Relaxed structures from a DFT study of an ordered alloy with Zn on 1 of 16 Si sites in Si (Fd-3m); neutral Si15Zn cell of symmetry F-43m, in shear on (111) along [11-2]

They can include metastable forms, forms that only their symmetry keeps from distorting, and reference structures, such as a clean host or a free molecule. Many lattices were held, and may come from another functional.

The crystal with its guest (Si15Zn), relaxed in r2SCAN with the lattice free:
{"group": "F-43m", "cell": {"a": 10.896}, "sites": [["Si", "4b", 0, 0, 0.5], ["Si", "16e", 0.1249, 0.1249, 0.3751], ["Si", "16e", 0.1262, 0.1262, 0.8738], ["Si", "24g", 0.0004, 0.25, 0.75], ["Zn", "4a", 0, 0, 0]]}

The crystal with its guest (Si15Zn), relaxed in r2SCAN with its shear strain held at 1.4% and its other strains free:
{"group": "Cm", "cell": {"a": 13.284, "b": 7.718, "c": 7.751, "beta": 125.53}, "sites": [["Si", "2a", 0.3746, 0.5, 0.6218], ["Si", "2a", 0.3747, 0.5, 0.1279], ["Si", "2a", 0.375, 0, 0.6248], ["Si", "2a", 0.3751, 0, 0.1256], ["Si", "2a", 0.4996, 0.5, 0.4995], ["Si", "2a", 0.4999, 0, 0.4998], ["Si", "2a", 0.5, 0, 0.9998], ["Si", "4b", 0.1252, 0.2504, 0.6254], ["Si", "4b", 0.1259, 0.2528, 0.1262], ["Si", "4b", 0.2499, 0.2505, 0.0002], ["Si", "4b", 0.2499, 0.2506, 0.4993], ["Zn", "2a", 0.4994, 0.5, 0.9987]]}

The crystal with its guest (Si15Zn), relaxed in r2SCAN with its shear strain held at 3.5% and its other strains free:
{"group": "Cm", "cell": {"a": 13.198, "b": 7.734, "c": 7.823, "beta": 125.93}, "sites": [["Si", "2a", 0.3749, 0, 0.6245], ["Si", "2a", 0.3751, 0, 0.1262], ["Si", "2a", 0.3758, 0.5, 0.6224], ["Si", "2a", 0.3763, 0.5, 0.1307], ["Si", "2a", 0.4992, 0, 0.9988], ["Si", "2a", 0.4996, 0.5, 0.4995], ["Si", "2a", 0.4997, 0, 0.4995], ["Si", "4b", 0.1256, 0.2534, 0.1265], ["Si", "4b", 0.1258, 0.2506, 0.626], ["Si", "4b", 0.2496, 0.2506, 0.9998], ["Si", "4b", 0.2497, 0.2509, 0.4988], ["Zn", "2a", 0.4982, 0.5, 0.9963]]}

The crystal with its guest (Si15Zn), relaxed in r2SCAN with its shear strain held at 7% and its other strains free:
{"group": "Cm", "cell": {"a": 13.054, "b": 7.769, "c": 7.938, "beta": 126.66}, "sites": [["Si", "2a", 0.0006, 0.5, 0.5009], ["Si", "2a", 0.0022, 0.5, 0.0029], ["Si", "2a", 0.1213, 0, 0.8652], ["Si", "2a", 0.1221, 0, 0.3767], ["Si", "2a", 0.1251, 0.5, 0.8731], ["Si", "2a", 0.1254, 0.5, 0.3762], ["Si", "2a", 0.4999, 0.5, 0.5003], ["Si", "4b", 0.2506, 0.2485, 0.5021], ["Si", "4b", 0.2507, 0.249, 0.0005], ["Si", "4b", 0.3732, 0.2489, 0.3728], ["Si", "4b", 0.3753, 0.2456, 0.8736], ["Zn", "2a", 0.0037, 0, 0.0068]]}

The crystal with its guest (Si15Zn), relaxed in r2SCAN with its shear strain held at 10.5% and its other strains free:
{"group": "Cm", "cell": {"a": 12.925, "b": 7.811, "c": 8.052, "beta": 127.54}, "sites": [["Si", "2a", 0.0009, 0, 0.5001], ["Si", "2a", 0.3742, 0, 0.623], ["Si", "2a", 0.3746, 0, 0.1274], ["Si", "2a", 0.3798, 0.5, 0.624], ["Si", "2a", 0.3809, 0.5, 0.138], ["Si", "2a", 0.4962, 0, 0.9955], ["Si", "2a", 0.4991, 0, 0.4986], ["Si", "4b", 0.1237, 0.2554, 0.1258], ["Si", "4b", 0.1279, 0.2517, 0.6286], ["Si", "4b", 0.2489, 0.2514, 0.9995], ["Si", "4b", 0.2491, 0.2521, 0.4972], ["Zn", "2a", 0.4952, 0.5, 0.9913]]}

The crystal with its guest (Si15Zn), relaxed in r2SCAN with its shear strain held at 14% and its other strains free:
{"group": "Cm", "cell": {"a": 12.808, "b": 7.856, "c": 8.166, "beta": 128.53}, "sites": [["Si", "2a", 0.0018, 0, 0.5008], ["Si", "2a", 0.3739, 0, 0.6222], ["Si", "2a", 0.3743, 0, 0.1275], ["Si", "2a", 0.3815, 0.5, 0.6247], ["Si", "2a", 0.3827, 0.5, 0.1404], ["Si", "2a", 0.4948, 0, 0.9939], ["Si", "2a", 0.4986, 0, 0.4981], ["Si", "4b", 0.1225, 0.2561, 0.1248], ["Si", "4b", 0.129, 0.2523, 0.6298], ["Si", "4b", 0.2486, 0.2518, 0.9996], ["Si", "4b", 0.2488, 0.2525, 0.4966], ["Zn", "2a", 0.4947, 0.5, 0.9908]]}

The crystal with its guest (Si15Zn), relaxed in r2SCAN with its shear strain held at 17.5% and its other strains free:
{"group": "Cm", "cell": {"a": 12.709, "b": 7.897, "c": 8.282, "beta": 129.59}, "sites": [["Si", "2a", 0.0026, 0, 0.5014], ["Si", "2a", 0.3737, 0, 0.6215], ["Si", "2a", 0.3741, 0, 0.1277], ["Si", "2a", 0.3831, 0.5, 0.6251], ["Si", "2a", 0.3841, 0.5, 0.1426], ["Si", "2a", 0.4932, 0, 0.9923], ["Si", "2a", 0.4979, 0, 0.4974], ["Si", "4b", 0.1216, 0.2569, 0.1241], ["Si", "4b", 0.13, 0.2529, 0.6309], ["Si", "4b", 0.2482, 0.2522, 0.9995], ["Si", "4b", 0.2485, 0.2529, 0.4963], ["Zn", "2a", 0.4946, 0.5, 0.9904]]}

The crystal with its guest (Si15Zn), relaxed in r2SCAN with its shear strain held at 21% and its other strains free:
{"group": "Cm", "cell": {"a": 12.626, "b": 7.931, "c": 8.399, "beta": 130.73}, "sites": [["Si", "2a", 0.0031, 0, 0.5017], ["Si", "2a", 0.3737, 0, 0.6211], ["Si", "2a", 0.3742, 0, 0.128], ["Si", "2a", 0.3847, 0.5, 0.6255], ["Si", "2a", 0.3854, 0.5, 0.1443], ["Si", "2a", 0.4912, 0, 0.9904], ["Si", "2a", 0.497, 0, 0.4965], ["Si", "4b", 0.1212, 0.2576, 0.1237], ["Si", "4b", 0.1312, 0.2532, 0.6322], ["Si", "4b", 0.2477, 0.2525, 0.9992], ["Si", "4b", 0.248, 0.2532, 0.4961], ["Zn", "2a", 0.4944, 0.5, 0.9902]]}

The crystal with its guest (Si15Zn), relaxed in r2SCAN with its shear strain held at 24.5% and its other strains free:
{"group": "Cm", "cell": {"a": 12.556, "b": 7.96, "c": 8.516, "beta": 131.92}, "sites": [["Si", "2a", 0.0032, 0, 0.502], ["Si", "2a", 0.3744, 0, 0.6214], ["Si", "2a", 0.3747, 0, 0.1287], ["Si", "2a", 0.3858, 0.5, 0.626], ["Si", "2a", 0.3863, 0.5, 0.146], ["Si", "2a", 0.4893, 0, 0.9888], ["Si", "2a", 0.4962, 0, 0.4956], ["Si", "4b", 0.1215, 0.2583, 0.1234], ["Si", "4b", 0.1324, 0.2534, 0.6333], ["Si", "4b", 0.247, 0.2526, 0.9984], ["Si", "4b", 0.2473, 0.2532, 0.4955], ["Zn", "2a", 0.4935, 0.5, 0.9903]]}

The crystal with its guest (Si15Zn), relaxed in r2SCAN with its shear strain held at 28% and its other strains free:
{"group": "Cm", "cell": {"a": 12.513, "b": 7.98, "c": 8.638, "beta": 133.19}, "sites": [["Si", "2a", 0.0031, 0, 0.5024], ["Si", "2a", 0.3756, 0, 0.6224], ["Si", "2a", 0.3758, 0, 0.1296], ["Si", "2a", 0.3869, 0.5, 0.6265], ["Si", "2a", 0.387, 0.5, 0.1476], ["Si", "2a", 0.4874, 0, 0.9872], ["Si", "2a", 0.4954, 0, 0.495], ["Si", "4b", 0.1222, 0.2586, 0.1232], ["Si", "4b", 0.1339, 0.2533, 0.6342], ["Si", "4b", 0.2461, 0.2526, 0.9975], ["Si", "4b", 0.2464, 0.253, 0.4947], ["Zn", "2a", 0.4918, 0.5, 0.9903]]}

The crystal with its guest (Si15Zn), relaxed in r2SCAN with its shear strain held at 31.5% and its other strains free:
{"group": "Cm", "cell": {"a": 12.477, "b": 7.994, "c": 8.76, "beta": 134.46}, "sites": [["Si", "2a", 0.0028, 0, 0.5026], ["Si", "2a", 0.3773, 0, 0.1312], ["Si", "2a", 0.3774, 0, 0.6237], ["Si", "2a", 0.3875, 0.5, 0.1491], ["Si", "2a", 0.3877, 0.5, 0.6266], ["Si", "2a", 0.4858, 0, 0.9857], ["Si", "2a", 0.4947, 0, 0.4946], ["Si", "4b", 0.1229, 0.2587, 0.1232], ["Si", "4b", 0.1355, 0.2533, 0.6354], ["Si", "4b", 0.245, 0.2525, 0.9964], ["Si", "4b", 0.2452, 0.2526, 0.4935], ["Zn", "2a", 0.4898, 0.5, 0.9896]]}

The crystal with its guest (Si15Zn), relaxed in r2SCAN with its shear strain held at 38.5% and its other strains free:
{"group": "Cm", "cell": {"a": 12.28, "b": 8.039, "c": 8.46, "beta": 132.95}, "sites": [["Si", "2a", 0.0001, 0.5, 0.0179], ["Si", "2a", 0.0007, 0.5, 0.4984], ["Si", "2a", 0.0007, 0, 0.5079], ["Si", "2a", 0.2369, 0.5, 0.8478], ["Si", "2a", 0.246, 0, 0.8654], ["Si", "2a", 0.2531, 0.5, 0.3725], ["Si", "2a", 0.2626, 0, 0.3737], ["Si", "4b", 0.2483, 0.252, 0.0059], ["Si", "4b", 0.2524, 0.2478, 0.51], ["Si", "4b", 0.4991, 0.2411, 0.8744], ["Si", "4b", 0.4993, 0.2531, 0.3594], ["Zn", "2a", 0.0018, 0, 0.0169]]}

The crystal with its guest (Si15Zn), relaxed in r2SCAN with its shear strain held at 35% and its other strains free:
{"group": "Cm", "cell": {"a": 12.386, "b": 8.022, "c": 8.679, "beta": 134.25}, "sites": [["Si", "2a", 0, 0.5, 0.0161], ["Si", "2a", 0.0002, 0.5, 0.4977], ["Si", "2a", 0.0004, 0, 0.5066], ["Si", "2a", 0.2379, 0.5, 0.8493], ["Si", "2a", 0.2461, 0, 0.8677], ["Si", "2a", 0.2536, 0.5, 0.375], ["Si", "2a", 0.2619, 0, 0.3736], ["Si", "4b", 0.2485, 0.2524, 0.0046], ["Si", "4b", 0.2518, 0.2475, 0.5079], ["Si", "4b", 0.4997, 0.2411, 0.8761], ["Si", "4b", 0.4997, 0.2532, 0.3621], ["Zn", "2a", 0.0006, 0, 0.0125]]}

The crystal with its guest (Si15Zn), relaxed in PBEsol with the lattice free:
{"group": "F-43m", "cell": {"a": 10.881}, "sites": [["Si", "4d", 0.25, 0.25, 0.75], ["Si", "16e", 0.1244, 0.1244, 0.3756], ["Si", "16e", 0.1251, 0.1251, 0.8749], ["Si", "24f", 0, 0, 0.2506], ["Zn", "4c", 0.25, 0.25, 0.25]]}

The crystal with its guest (Si15Zn), relaxed in PBEsol with its shear strain held at 1.4% and its other strains free:
{"group": "Cm", "cell": {"a": 13.265, "b": 7.708, "c": 7.74, "beta": 125.53}, "sites": [["Si", "2a", 0.0001, 0.5, 0], ["Si", "2a", 0.375, 0, 0.6248], ["Si", "2a", 0.375, 0, 0.1255], ["Si", "2a", 0.3751, 0.5, 0.6234], ["Si", "2a", 0.3752, 0.5, 0.1273], ["Si", "2a", 0.4995, 0.5, 0.4994], ["Si", "2a", 0.4999, 0, 0.4998], ["Si", "4b", 0.1253, 0.2503, 0.6254], ["Si", "4b", 0.1254, 0.2516, 0.1257], ["Si", "4b", 0.2499, 0.2507, 0.0004], ["Si", "4b", 0.2499, 0.2508, 0.4991], ["Zn", "2a", 0.4994, 0.5, 0.9987]]}

The crystal with its guest (Si15Zn), relaxed in PBEsol with its shear strain held at 3.5% and its other strains free:
{"group": "Cm", "cell": {"a": 13.18, "b": 7.723, "c": 7.812, "beta": 125.93}, "sites": [["Si", "2a", 0.3749, 0, 0.6245], ["Si", "2a", 0.375, 0, 0.1261], ["Si", "2a", 0.3763, 0.5, 0.6238], ["Si", "2a", 0.3768, 0.5, 0.1301], ["Si", "2a", 0.4993, 0, 0.9989], ["Si", "2a", 0.4996, 0.5, 0.4994], ["Si", "2a", 0.4997, 0, 0.4995], ["Si", "4b", 0.125, 0.2522, 0.126], ["Si", "4b", 0.1259, 0.2505, 0.6262], ["Si", "4b", 0.2496, 0.2509, 0], ["Si", "4b", 0.2497, 0.2511, 0.4985], ["Zn", "2a", 0.4982, 0.5, 0.9964]]}

The crystal with its guest (Si15Zn), relaxed in PBEsol with its shear strain held at 7% and its other strains free:
{"group": "Cm", "cell": {"a": 13.039, "b": 7.756, "c": 7.928, "beta": 126.67}, "sites": [["Si", "2a", 0, 0, 0.4995], ["Si", "2a", 0.3746, 0, 0.6239], ["Si", "2a", 0.3749, 0, 0.1269], ["Si", "2a", 0.3783, 0.5, 0.6246], ["Si", "2a", 0.3792, 0.5, 0.1342], ["Si", "2a", 0.4978, 0, 0.997], ["Si", "2a", 0.4993, 0, 0.499], ["Si", "4b", 0.1243, 0.2531, 0.1261], ["Si", "4b", 0.127, 0.251, 0.6276], ["Si", "4b", 0.2492, 0.2513, 0.9997], ["Si", "4b", 0.2493, 0.2518, 0.4976], ["Zn", "2a", 0.4962, 0.5, 0.9931]]}

The crystal with its guest (Si15Zn), relaxed in PBEsol with its shear strain held at 10.5% and its other strains free:
{"group": "Cm", "cell": {"a": 12.909, "b": 7.796, "c": 8.042, "beta": 127.55}, "sites": [["Si", "2a", 0.0011, 0.5, 0.5015], ["Si", "2a", 0.0039, 0.5, 0.0048], ["Si", "2a", 0.1185, 0, 0.8625], ["Si", "2a", 0.1198, 0, 0.3748], ["Si", "2a", 0.1253, 0.5, 0.8726], ["Si", "2a", 0.1258, 0.5, 0.3769], ["Si", "2a", 0.4991, 0.5, 0.4999], ["Si", "4b", 0.2511, 0.2477, 0.5032], ["Si", "4b", 0.2512, 0.2483, 0.0003], ["Si", "4b", 0.3718, 0.2483, 0.371], ["Si", "4b", 0.3767, 0.246, 0.8745], ["Zn", "2a", 0.0052, 0, 0.009]]}

The crystal with its guest (Si15Zn), relaxed in PBEsol with its shear strain held at 14% and its other strains free:
{"group": "Cm", "cell": {"a": 12.794, "b": 7.836, "c": 8.155, "beta": 128.55}, "sites": [["Si", "2a", 0.0022, 0, 0.5007], ["Si", "2a", 0.3737, 0, 0.622], ["Si", "2a", 0.3743, 0, 0.1277], ["Si", "2a", 0.3823, 0.5, 0.6256], ["Si", "2a", 0.3836, 0.5, 0.1401], ["Si", "2a", 0.494, 0, 0.993], ["Si", "2a", 0.4983, 0, 0.4978], ["Si", "4b", 0.1224, 0.2552, 0.1248], ["Si", "4b", 0.1295, 0.2525, 0.6306], ["Si", "4b", 0.2484, 0.2523, 0.9998], ["Si", "4b", 0.2485, 0.2529, 0.4963], ["Zn", "2a", 0.4941, 0.5, 0.9898]]}

The crystal with its guest (Si15Zn), relaxed in PBEsol with its shear strain held at 17.5% and its other strains free:
{"group": "Cm", "cell": {"a": 12.691, "b": 7.872, "c": 8.269, "beta": 129.62}, "sites": [["Si", "2a", 0.0035, 0, 0.5014], ["Si", "2a", 0.3735, 0, 0.6211], ["Si", "2a", 0.374, 0, 0.128], ["Si", "2a", 0.3842, 0.5, 0.6258], ["Si", "2a", 0.3855, 0.5, 0.1424], ["Si", "2a", 0.4913, 0, 0.9903], ["Si", "2a", 0.4974, 0, 0.4969], ["Si", "4b", 0.1216, 0.2565, 0.1245], ["Si", "4b", 0.1309, 0.2533, 0.6323], ["Si", "4b", 0.2478, 0.2529, 0.9999], ["Si", "4b", 0.248, 0.2535, 0.4959], ["Zn", "2a", 0.4938, 0.5, 0.9888]]}

The crystal with its guest (Si15Zn), relaxed in PBEsol with its shear strain held at 21% and its other strains free:
{"group": "Cm", "cell": {"a": 12.597, "b": 7.902, "c": 8.381, "beta": 130.74}, "sites": [["Si", "2a", 0.0045, 0, 0.5024], ["Si", "2a", 0.3736, 0, 0.6205], ["Si", "2a", 0.3741, 0, 0.1286], ["Si", "2a", 0.3859, 0.5, 0.6265], ["Si", "2a", 0.3872, 0.5, 0.1449], ["Si", "2a", 0.4882, 0, 0.9873], ["Si", "2a", 0.4966, 0, 0.4959], ["Si", "4b", 0.1214, 0.2579, 0.1241], ["Si", "4b", 0.1325, 0.2538, 0.634], ["Si", "4b", 0.2471, 0.2531, 0.9994], ["Si", "4b", 0.2473, 0.2538, 0.4952], ["Zn", "2a", 0.4933, 0.5, 0.9885]]}

The crystal with its guest (Si15Zn), relaxed in PBEsol with its shear strain held at 24.5% and its other strains free:
{"group": "Cm", "cell": {"a": 12.543, "b": 7.914, "c": 8.502, "beta": 131.99}, "sites": [["Si", "2a", 0.0049, 0, 0.5039], ["Si", "2a", 0.3746, 0, 0.6208], ["Si", "2a", 0.375, 0, 0.1298], ["Si", "2a", 0.3878, 0.5, 0.6284], ["Si", "2a", 0.3886, 0.5, 0.1477], ["Si", "2a", 0.4848, 0, 0.9843], ["Si", "2a", 0.496, 0, 0.4955], ["Si", "4b", 0.1217, 0.259, 0.1233], ["Si", "4b", 0.1345, 0.2539, 0.6353], ["Si", "4b", 0.2461, 0.2533, 0.9983], ["Si", "4b", 0.2461, 0.2538, 0.4935], ["Zn", "2a", 0.4916, 0.5, 0.9889]]}

The crystal with its guest (Si15Zn), relaxed in PBEsol with its shear strain held at 31.5% and its other strains free:
{"group": "Cm", "cell": {"a": 12.422, "b": 7.959, "c": 8.727, "beta": 134.46}, "sites": [["Si", "2a", 0.0049, 0, 0.5047], ["Si", "2a", 0.3773, 0, 0.6227], ["Si", "2a", 0.3774, 0, 0.1322], ["Si", "2a", 0.3903, 0.5, 0.63], ["Si", "2a", 0.3904, 0.5, 0.151], ["Si", "2a", 0.4802, 0, 0.9801], ["Si", "2a", 0.4951, 0, 0.4948], ["Si", "4b", 0.1222, 0.2594, 0.1225], ["Si", "4b", 0.1388, 0.2536, 0.6391], ["Si", "4b", 0.2438, 0.2533, 0.9967], ["Si", "4b", 0.2438, 0.2534, 0.4907], ["Zn", "2a", 0.4871, 0.5, 0.9867]]}

The crystal with its guest (Si15Zn), relaxed in PBEsol with its shear strain held at 35% and its other strains free:
{"group": "Cm", "cell": {"a": 12.347, "b": 7.954, "c": 8.648, "beta": 134.23}, "sites": [["Si", "2a", 0.0001, 0.5, 0.0233], ["Si", "2a", 0.0003, 0.5, 0.4954], ["Si", "2a", 0.0004, 0, 0.5059], ["Si", "2a", 0.2391, 0.5, 0.8471], ["Si", "2a", 0.2451, 0, 0.8654], ["Si", "2a", 0.2546, 0.5, 0.3748], ["Si", "2a", 0.261, 0, 0.3696], ["Si", "4b", 0.2464, 0.253, 0.0044], ["Si", "4b", 0.2537, 0.247, 0.5118], ["Si", "4b", 0.4996, 0.2534, 0.3576], ["Si", "4b", 0.4996, 0.2403, 0.8764], ["Zn", "2a", 0.0008, 0, 0.018]]}

The crystal with its guest (Si15Zn), relaxed in PBEsol with its shear strain held at 28% and its other strains free:
{"group": "Cm", "cell": {"a": 12.484, "b": 7.932, "c": 8.618, "beta": 133.22}, "sites": [["Si", "2a", 0.0049, 0, 0.5045], ["Si", "2a", 0.3758, 0, 0.6215], ["Si", "2a", 0.3766, 0, 0.1314], ["Si", "2a", 0.3892, 0.5, 0.6295], ["Si", "2a", 0.3892, 0.5, 0.1494], ["Si", "2a", 0.4826, 0, 0.9822], ["Si", "2a", 0.4957, 0, 0.4954], ["Si", "4b", 0.1219, 0.2591, 0.1227], ["Si", "4b", 0.1366, 0.2537, 0.637], ["Si", "4b", 0.2449, 0.2537, 0.492], ["Si", "4b", 0.245, 0.2531, 0.9974], ["Zn", "2a", 0.4891, 0.5, 0.9879]]}

The crystal with its guest (Si15Zn), relaxed in RPBE with the lattice free:
{"group": "F-43m", "cell": {"a": 11.024}, "sites": [["Si", "4c", 0.25, 0.25, 0.25], ["Si", "16e", 0.1233, 0.1233, 0.8767], ["Si", "16e", 0.1251, 0.1251, 0.3749], ["Si", "24f", 0, 0, 0.2496], ["Zn", "4d", 0.25, 0.25, 0.75]]}

The crystal with its guest (Si15Zn), relaxed in RPBE with its shear strain held at 1.4% and its other strains free:
{"group": "Cm", "cell": {"a": 13.439, "b": 7.81, "c": 7.841, "beta": 125.53}, "sites": [["Si", "2a", 0.374, 0.5, 0.6201], ["Si", "2a", 0.3741, 0.5, 0.1285], ["Si", "2a", 0.375, 0, 0.6247], ["Si", "2a", 0.3751, 0, 0.1257], ["Si", "2a", 0.4996, 0.5, 0.4995], ["Si", "2a", 0.4999, 0, 0.4998], ["Si", "2a", 0.5, 0, 0.9999], ["Si", "4b", 0.1252, 0.2504, 0.6253], ["Si", "4b", 0.1265, 0.2539, 0.1268], ["Si", "4b", 0.2499, 0.2505, 0.0002], ["Si", "4b", 0.2499, 0.2506, 0.4993], ["Zn", "2a", 0.4994, 0.5, 0.9988]]}

The crystal with its guest (Si15Zn), relaxed in RPBE with its shear strain held at 3.5% and its other strains free:
{"group": "Cm", "cell": {"a": 13.353, "b": 7.826, "c": 7.914, "beta": 125.93}, "sites": [["Si", "2a", 0.0003, 0.5, 0.5005], ["Si", "2a", 0.0004, 0, 0.5005], ["Si", "2a", 0.0008, 0.5, 0.0011], ["Si", "2a", 0.1244, 0, 0.8689], ["Si", "2a", 0.1248, 0, 0.3793], ["Si", "2a", 0.1249, 0.5, 0.8738], ["Si", "2a", 0.1251, 0.5, 0.3755], ["Si", "4b", 0.2503, 0.2491, 0.5012], ["Si", "4b", 0.2504, 0.2494, 0.0001], ["Si", "4b", 0.3739, 0.2455, 0.873], ["Si", "4b", 0.3743, 0.2494, 0.3741], ["Zn", "2a", 0.0018, 0, 0.0036]]}

The crystal with its guest (Si15Zn), relaxed in RPBE with its shear strain held at 7% and its other strains free:
{"group": "Cm", "cell": {"a": 13.207, "b": 7.859, "c": 8.031, "beta": 126.65}, "sites": [["Si", "2a", 0.3747, 0, 0.624], ["Si", "2a", 0.375, 0, 0.127], ["Si", "2a", 0.3771, 0.5, 0.6216], ["Si", "2a", 0.3778, 0.5, 0.1348], ["Si", "2a", 0.498, 0, 0.9973], ["Si", "2a", 0.4995, 0, 0.4991], ["Si", "2a", 0.4999, 0.5, 0.4995], ["Si", "4b", 0.1255, 0.2553, 0.1271], ["Si", "4b", 0.1266, 0.251, 0.6271], ["Si", "4b", 0.2493, 0.2509, 0.9995], ["Si", "4b", 0.2495, 0.2515, 0.498], ["Zn", "2a", 0.4963, 0.5, 0.9932]]}

The crystal with its guest (Si15Zn), relaxed in RPBE with its shear strain held at 10.5% and its other strains free:
{"group": "Cm", "cell": {"a": 13.079, "b": 7.898, "c": 8.149, "beta": 127.53}, "sites": [["Si", "2a", 0.0006, 0, 0.5], ["Si", "2a", 0.3744, 0, 0.6233], ["Si", "2a", 0.3748, 0, 0.1274], ["Si", "2a", 0.379, 0.5, 0.6224], ["Si", "2a", 0.38, 0.5, 0.1381], ["Si", "2a", 0.4966, 0, 0.9958], ["Si", "2a", 0.4991, 0, 0.4987], ["Si", "4b", 0.1246, 0.2562, 0.1266], ["Si", "4b", 0.1277, 0.2516, 0.6283], ["Si", "4b", 0.249, 0.2513, 0.9995], ["Si", "4b", 0.2491, 0.252, 0.4973], ["Zn", "2a", 0.495, 0.5, 0.9911]]}

The crystal with its guest (Si15Zn), relaxed in RPBE with its shear strain held at 14% and its other strains free:
{"group": "Cm", "cell": {"a": 12.962, "b": 7.941, "c": 8.264, "beta": 128.52}, "sites": [["Si", "2a", 0.0014, 0.5, 0.5018], ["Si", "2a", 0.005, 0.5, 0.0058], ["Si", "2a", 0.1181, 0, 0.8594], ["Si", "2a", 0.1193, 0, 0.3771], ["Si", "2a", 0.1254, 0.5, 0.8723], ["Si", "2a", 0.1259, 0.5, 0.3775], ["Si", "2a", 0.4985, 0.5, 0.4994], ["Si", "4b", 0.2512, 0.2476, 0.5032], ["Si", "4b", 0.2514, 0.2483, 0.0005], ["Si", "4b", 0.3712, 0.2479, 0.3705], ["Si", "4b", 0.3765, 0.2431, 0.8742], ["Zn", "2a", 0.0057, 0, 0.0098]]}

The crystal with its guest (Si15Zn), relaxed in RPBE with its shear strain held at 17.5% and its other strains free:
{"group": "Cm", "cell": {"a": 12.859, "b": 7.98, "c": 8.381, "beta": 129.58}, "sites": [["Si", "2a", 0.0024, 0, 0.5011], ["Si", "2a", 0.3739, 0, 0.6219], ["Si", "2a", 0.3744, 0, 0.128], ["Si", "2a", 0.3822, 0.5, 0.6231], ["Si", "2a", 0.3834, 0.5, 0.1427], ["Si", "2a", 0.4933, 0, 0.9925], ["Si", "2a", 0.4979, 0, 0.4976], ["Si", "4b", 0.1226, 0.2577, 0.1251], ["Si", "4b", 0.1299, 0.2527, 0.6308], ["Si", "4b", 0.2482, 0.2521, 0.9994], ["Si", "4b", 0.2484, 0.2528, 0.4965], ["Zn", "2a", 0.4941, 0.5, 0.9895]]}

The crystal with its guest (Si15Zn), relaxed in RPBE with its shear strain held at 21% and its other strains free:
{"group": "Cm", "cell": {"a": 12.773, "b": 8.014, "c": 8.497, "beta": 130.73}, "sites": [["Si", "2a", 0.0032, 0, 0.5017], ["Si", "2a", 0.3741, 0, 0.6214], ["Si", "2a", 0.3746, 0, 0.1286], ["Si", "2a", 0.3838, 0.5, 0.6231], ["Si", "2a", 0.3846, 0.5, 0.1445], ["Si", "2a", 0.4909, 0, 0.9902], ["Si", "2a", 0.4972, 0, 0.4968], ["Si", "4b", 0.1223, 0.2587, 0.1249], ["Si", "4b", 0.1312, 0.2532, 0.6322], ["Si", "4b", 0.2476, 0.2523, 0.999], ["Si", "4b", 0.2478, 0.253, 0.4962], ["Zn", "2a", 0.4937, 0.5, 0.9892]]}

The crystal with its guest (Si15Zn), relaxed in RPBE with its shear strain held at 24.5% and its other strains free:
{"group": "Cm", "cell": {"a": 12.702, "b": 8.04, "c": 8.614, "beta": 131.94}, "sites": [["Si", "2a", 0.0035, 0, 0.5025], ["Si", "2a", 0.3748, 0, 0.6216], ["Si", "2a", 0.3751, 0, 0.1293], ["Si", "2a", 0.385, 0.5, 0.6238], ["Si", "2a", 0.3855, 0.5, 0.1466], ["Si", "2a", 0.4885, 0, 0.988], ["Si", "2a", 0.4964, 0, 0.4959], ["Si", "4b", 0.1229, 0.2597, 0.1246], ["Si", "4b", 0.1326, 0.2533, 0.6334], ["Si", "4b", 0.2468, 0.2524, 0.998], ["Si", "4b", 0.247, 0.2529, 0.4954], ["Zn", "2a", 0.4926, 0.5, 0.9895]]}

The crystal with its guest (Si15Zn), relaxed in RPBE with its shear strain held at 28% and its other strains free:
{"group": "Cm", "cell": {"a": 12.656, "b": 8.053, "c": 8.736, "beta": 133.21}, "sites": [["Si", "2a", 0.0036, 0, 0.5032], ["Si", "2a", 0.3762, 0, 0.6226], ["Si", "2a", 0.3765, 0, 0.1307], ["Si", "2a", 0.3861, 0.5, 0.6243], ["Si", "2a", 0.3863, 0.5, 0.1486], ["Si", "2a", 0.4861, 0, 0.9858], ["Si", "2a", 0.4956, 0, 0.4953], ["Si", "4b", 0.1236, 0.2603, 0.1244], ["Si", "4b", 0.1343, 0.2534, 0.6346], ["Si", "4b", 0.2458, 0.2523, 0.9969], ["Si", "4b", 0.2458, 0.2526, 0.4941], ["Zn", "2a", 0.4907, 0.5, 0.9893]]}

The crystal with its guest (Si15Zn), relaxed in RPBE with its shear strain held at 35% and its other strains free:
{"group": "Cm", "cell": {"a": 12.513, "b": 8.098, "c": 8.764, "beta": 134.24}, "sites": [["Si", "2a", 0, 0.5, 0.0187], ["Si", "2a", 0.0002, 0, 0.506], ["Si", "2a", 0.0003, 0.5, 0.4967], ["Si", "2a", 0.236, 0.5, 0.8484], ["Si", "2a", 0.2455, 0, 0.8663], ["Si", "2a", 0.2542, 0.5, 0.3751], ["Si", "2a", 0.2641, 0, 0.3768], ["Si", "4b", 0.2484, 0.252, 0.005], ["Si", "4b", 0.2517, 0.2479, 0.5084], ["Si", "4b", 0.4996, 0.2387, 0.8743], ["Si", "4b", 0.4997, 0.2532, 0.3612], ["Zn", "2a", 0.0009, 0, 0.0141]]}

The crystal with its guest (Si15Zn), relaxed in RPBE with its shear strain held at 31.5% and its other strains free:
{"group": "Cm", "cell": {"a": 12.603, "b": 8.076, "c": 8.85, "beta": 134.48}, "sites": [["Si", "2a", 0.0036, 0, 0.5035], ["Si", "2a", 0.3773, 0, 0.6232], ["Si", "2a", 0.3779, 0, 0.1321], ["Si", "2a", 0.3866, 0.5, 0.1497], ["Si", "2a", 0.387, 0.5, 0.6242], ["Si", "2a", 0.4837, 0, 0.9836], ["Si", "2a", 0.495, 0, 0.4949], ["Si", "4b", 0.1243, 0.2608, 0.1245], ["Si", "4b", 0.1362, 0.2533, 0.6364], ["Si", "4b", 0.2446, 0.2525, 0.4931], ["Si", "4b", 0.2446, 0.2521, 0.996], ["Zn", "2a", 0.4891, 0.5, 0.9888]]}
